Relaxed structures from a DFT study of the gas-phase abstraction PtF6 + H → PtF5 + HF

They can include metastable forms and fragments. Learned potentials proposed many of the starting structures.

The products' complex (6 F, 1 H and 1 Pt atoms, doublet), relaxed in ωB97X-D3(BJ):
8
pbc="F F F"
Pt -0.134 0.16 0.321
F 1.5 -0.206 1.131
F 0.141 1.984 0.521
F -0.988 0.141 1.965
F -1.748 0.468 -0.551
F 0.828 0.027 -1.591
F -0.35 -1.68 0.004
H 0.751 -0.895 -1.799
